Relaxed structures: Pmn21 Te2SO7(010) on F-43m CdTe(100)

2 cells of Te2SO7(010) on 4 of CdTe(100), with [001] along [01-1]; the film is strained by +4.6% and +0.4% in the plane and −2.8% along its normal. The learned potential PET-MAD placed the film on the substrate, for up to three pairs of terminations. DFT then relaxed up to 6 Å on each side of the interface, with the rest of the substrate held and the rest of the film rigid, and the same atoms of each slab alone.

The interface (28 Cd, 84 O, 12 S and 52 Te atoms), relaxed in r2SCAN+rVV10:
176
Lattice="0 9.2304 0 -9.2304 0 0 0 0 57.6" pbc="T T F"
Cd -6.926 2.304 6.695
Te -4.296 2.308 6.727
Te -0.323 2.311 6.731
Te -8.912 6.923 6.727
Te -4.938 6.926 6.731
Cd -2.311 6.919 6.695
Cd -4.615 0.003 8.411
Cd 0 0.001 8.407
Cd -4.615 4.616 8.407
Cd 0 4.618 8.411
Te -6.925 0.015 10.057
Te -6.922 4.602 10.057
Te -2.309 4.63 10.057
Te -2.307 9.217 10.057
Cd -6.923 2.308 11.683
Cd -2.308 2.308 11.683
Cd -6.923 6.923 11.683
Cd -2.308 6.923 11.683
Te -4.615 2.308 13.314
Te 0 2.308 13.314
Te -4.615 6.923 13.314
Te 0 6.923 13.314
Cd -4.615 0 14.946
Cd 0 0 14.946
Cd -4.615 4.615 14.946
Cd 0 4.615 14.946
Te -6.923 0 16.578
Te -2.308 0 16.578
Te -6.923 4.615 16.578
Te -2.308 4.615 16.578
Cd -6.923 2.308 18.209
Cd -2.308 2.308 18.209
Cd -6.923 6.923 18.209
Cd -2.308 6.923 18.209
Te -4.615 2.308 19.841
Te 0 2.308 19.841
Te -4.615 6.923 19.841
Te 0 6.923 19.841
Cd -4.615 0 21.473
Cd 0 0 21.473
Cd -4.615 4.615 21.473
Cd 0 4.615 21.473
Te -6.942 4.613 23.123
Te -2.292 4.603 23.088
Te -6.904 9.229 23.123
Te -2.323 9.218 23.088
Cd -2.314 2.294 24.732
Cd -2.297 6.909 24.733
Cd -6.922 2.306 24.792
Cd -6.92 6.921 24.792
Te -0.038 1.953 26.424
Te -4.582 2.629 26.438
Te -4.574 6.569 26.423
Te -0.03 7.243 26.44
Cd -4.725 9.213 26.55
Cd -9.116 4.597 26.551
O -7.013 4.373 28.3
O -6.821 8.981 28.305
S -6.864 0.311 29.615
S -6.956 4.93 29.611
O -8.091 1.154 29.823
O -5.732 5.774 29.815
O -5.658 1.183 29.858
O -8.162 5.804 29.856
O -6.942 3.902 30.706
O -6.879 8.512 30.708
Te -8.649 2.308 31.585
Te -5.151 2.341 31.612
Te -5.161 6.924 31.587
Te -8.662 6.955 31.608
O -0.091 0.62 32.181
O -4.442 0.657 32.164
O -4.478 5.241 32.168
O -0.131 5.265 32.174
O -6.904 1.898 32.313
O -6.912 6.52 32.314
O -2.303 4.218 33.41
O -2.288 8.833 33.412
O -9.137 2.936 33.456
O -4.699 2.931 33.5
O -9.123 7.539 33.5
O -4.691 7.554 33.457
Te -4.077 0.026 34.046
Te -0.514 4.638 34.042
Te -0.501 0.018 34.058
Te -4.085 4.641 34.062
O -6.955 4.492 34.925
O -6.957 9.108 34.925
O -2.316 1.607 35.131
O -2.316 6.222 35.131
O -3.517 3.556 35.942
O -3.517 8.171 35.942
O -1.076 3.502 35.953
O -1.076 8.117 35.953
S -2.311 2.683 36.147
S -2.311 7.298 36.147
S -6.927 0.377 36.291
S -6.927 4.992 36.291
O -8.136 1.244 36.507
O -5.698 1.201 36.487
O -5.698 5.816 36.487
O -8.136 5.859 36.507
O -6.926 3.917 37.307
O -6.926 8.533 37.307
O -2.354 2.166 37.504
O -2.354 6.781 37.504
Te -5.122 2.316 38.406
Te -8.698 2.353 38.355
Te -5.122 6.931 38.406
Te -8.698 6.968 38.355
O -4.609 0.566 38.949
O -0.116 0.617 38.903
O -4.609 5.181 38.949
O -0.116 5.232 38.903
O -6.939 1.899 39.004
O -6.939 6.514 39.004
O -9.222 2.884 40.225
O -2.325 4.205 40.173
O -9.222 7.5 40.225
O -2.325 8.821 40.173
O -4.724 2.92 40.273
O -4.724 7.535 40.273
Te -4.084 0.043 40.822
Te -0.509 0.016 40.772
Te -0.509 4.631 40.772
Te -4.084 4.658 40.822
O -6.97 4.475 41.67
O -6.97 9.09 41.67
O -2.316 1.607 41.868
O -2.316 6.222 41.868
O -1.076 3.502 42.689
O -3.517 3.556 42.679
O -1.076 8.117 42.689
O -3.517 8.171 42.679
S -2.311 2.683 42.883
S -2.311 7.298 42.883
S -6.927 0.377 43.027
S -6.927 4.992 43.027
O -8.136 1.244 43.243
O -5.698 1.201 43.224
O -5.698 5.816 43.224
O -8.136 5.859 43.243
O -6.926 3.917 44.044
O -6.926 8.533 44.044
O -2.354 2.166 44.24
O -2.354 6.781 44.24
Te -8.703 2.323 45.132
Te -5.114 2.317 45.129
Te -8.703 6.938 45.132
Te -5.114 6.932 45.129
O -4.5 0.608 45.698
O -0.1 0.618 45.708
O -4.5 5.223 45.698
O -0.1 5.233 45.708
O -6.91 1.886 45.768
O -6.91 6.501 45.768
O -2.295 4.176 46.882
O -2.295 8.791 46.882
O -9.059 2.938 47.031
O -4.743 2.929 47.014
O -4.743 7.544 47.014
O -9.059 7.553 47.031
Te -4.043 0.007 47.597
Te -0.546 0.007 47.603
Te -4.043 4.622 47.597
Te -0.546 4.622 47.603
O -2.305 1.604 48.462
O -2.305 6.219 48.462
O -3.521 3.475 49.364
O -1.084 3.468 49.369
O -3.521 8.09 49.364
O -1.084 8.084 49.369
S -2.304 2.602 49.587
S -2.304 7.217 49.587
O -2.309 2.026 50.88
O -2.309 6.641 50.88

The strained slab of Pmn21 Te2SO7(010) alone (84 O, 12 S and 24 Te atoms), relaxed in r2SCAN+rVV10:
120
Lattice="0 9.2304 0 -9.2304 0 0 0 0 35.84" pbc="T T F"
O -6.923 4.298 6.657
O -6.921 8.911 6.658
S -6.916 0.277 7.941
S -6.92 4.893 7.941
O -8.13 1.152 8.162
O -5.704 1.151 8.156
O -8.134 5.768 8.161
O -5.706 5.765 8.157
O -6.919 3.9 9.078
O -6.917 8.512 9.077
Te -8.651 2.302 9.922
Te -5.169 2.305 9.922
Te -8.654 6.918 9.92
Te -5.171 6.917 9.924
O -4.457 0.628 10.493
O -0.126 0.619 10.502
O -4.458 5.24 10.493
O -0.125 5.235 10.504
O -6.911 1.873 10.647
O -6.915 6.486 10.646
O -2.299 4.199 11.739
O -2.299 8.812 11.734
O -9.128 2.915 11.803
O -4.705 2.919 11.801
O -9.131 7.529 11.801
O -4.702 7.533 11.801
Te -4.084 0.006 12.38
Te -0.511 0.003 12.375
Te -4.086 4.622 12.381
Te -0.51 4.618 12.376
O -6.961 4.479 13.254
O -6.96 9.095 13.254
O -2.317 1.593 13.461
O -2.317 6.208 13.461
O -3.518 3.542 14.273
O -1.077 3.488 14.283
O -1.077 8.103 14.283
O -3.518 8.157 14.273
S -2.312 2.669 14.477
S -2.312 7.284 14.477
S -6.928 0.363 14.621
S -6.928 4.978 14.621
O -8.136 1.23 14.837
O -5.698 1.187 14.818
O -8.136 5.845 14.837
O -5.698 5.802 14.818
O -6.927 3.903 15.637
O -6.927 8.518 15.637
O -2.355 2.152 15.834
O -2.355 6.767 15.834
Te -8.699 2.339 16.685
Te -5.122 2.302 16.736
Te -5.122 6.917 16.736
Te -8.699 6.954 16.685
O -0.117 0.603 17.234
O -0.117 5.218 17.234
O -4.61 0.552 17.279
O -6.94 1.885 17.334
O -4.61 5.167 17.279
O -6.94 6.5 17.334
O -2.326 4.191 18.503
O -2.326 8.807 18.503
O -9.223 2.87 18.555
O -4.725 2.905 18.604
O -9.223 7.486 18.555
O -4.725 7.521 18.604
Te -0.51 0.002 19.102
Te -0.51 4.617 19.102
Te -4.084 0.029 19.152
Te -4.084 4.644 19.152
O -6.971 4.461 20
O -6.971 9.076 20
O -2.317 1.593 20.198
O -2.317 6.208 20.198
O -3.518 3.542 21.009
O -1.077 3.488 21.019
O -1.077 8.103 21.019
O -3.518 8.157 21.009
S -2.312 2.669 21.214
S -2.312 7.284 21.214
S -6.928 0.363 21.358
S -6.928 4.978 21.358
O -8.136 1.23 21.573
O -5.698 1.187 21.554
O -8.136 5.845 21.573
O -5.698 5.802 21.554
O -6.927 3.903 22.374
O -6.927 8.518 22.374
O -2.355 2.152 22.571
O -2.355 6.767 22.571
Te -8.703 2.309 23.462
Te -5.115 2.303 23.459
Te -8.703 6.924 23.462
Te -5.115 6.918 23.459
O -4.5 0.594 24.028
O -0.101 0.604 24.038
O -4.5 5.209 24.028
O -0.101 5.219 24.038
O -6.911 1.872 24.098
O -6.911 6.487 24.098
O -2.296 4.162 25.212
O -2.296 8.777 25.212
O -4.744 2.915 25.344
O -4.744 7.53 25.344
O -9.06 2.924 25.361
O -9.06 7.539 25.361
Te -4.044 4.608 25.927
Te -0.547 4.608 25.934
Te -4.044 9.223 25.927
Te -0.547 9.223 25.934
O -2.306 1.59 26.793
O -2.306 6.205 26.793
O -3.521 3.461 27.694
O -1.085 3.454 27.699
O -3.521 8.076 27.694
O -1.085 8.07 27.699
S -2.305 2.587 27.917
S -2.305 7.203 27.917
O -2.31 2.011 29.21
O -2.31 6.627 29.21
